Crystal record: Sc6N (P-31m)

Sc6N was built from Sc6O (P-31m; itself a constructed crystal) by replacing O by N.

Structure relaxed by r2SCAN in the program VASP. Also run on that structure: the hybrid HSE06 (VASP). Relaxed separately: PBEsol (VASP) and the machine-learned potential MACE-MPA-0.

Computing times, on virtual CPUs of a shared AMD EPYC server
Method | k-points | One run
r2SCAN (VASP) | 7×7×7 | 5.1 min on 1 CPU
PBEsol (VASP) | 7×7×7 | 2.1 min on 1 CPU
TASK (VASP) | 7×7×7 | 26 min on 1 CPU
MS2 (VASP) | 7×7×7 | 11 min on 1 CPU
HSE06 (VASP) | 6×6×6 | 19 min on 16 CPUs
MACE-MPA-0 | n/a | under 1 s on 1 CPU
One run is the wall time to compute the 7-atom cell from scratch, at fixed geometry with those k-points, plus any analysis of its bands, orbitals and charges, which differs between methods. HSE06 (VASP) takes its exact exchange from every second k-point along each axis.

HSE06 tends to make a metal's bands too wide and its moments too large, so a GGA is often nearer to measurement. The density of states is a broadened average over interpolated bands, and can be 20% or more from the value at the Fermi level itself.

The crystal is trigonal (P-31m). Its primitive cell in extended XYZ format, in Å:
7
Lattice="2.8591 -4.9521 0 2.8591 4.9521 0 0 0 5.3285" pbc="T T T"
N 0 0 0
Sc 0.909 -1.575 1.291
Sc 1.95 -3.377 4.038
Sc 0.909 1.575 1.291
Sc 1.95 3.377 4.038
Sc 3.9 0 1.291
Sc 1.818 0 4.038

Method | Formation energy (eV/atom) | Volume per atom (Å³) | Bulk modulus (GPa) | Density of states at E_F (states/eV per atom)
r2SCAN | −0.558 | 21.55 | n/a | 1.59
HSE06 | n/a | n/a | n/a | 1.04
PBEsol | −0.535 | 20.58 | n/a | 1.62
MACE-MPA-0 | −0.502 | 21.10 | 59 | n/a

It has no band gap in r2SCAN, and the states at the Fermi level are mainly Sc d. It has none in HSE06 either. r2SCAN in the program GPAW has no result, as it didn't converge within the allowed steps.

At 0 K, MACE-MPA-0 finds no imaginary vibration in a supercell of 56 atoms.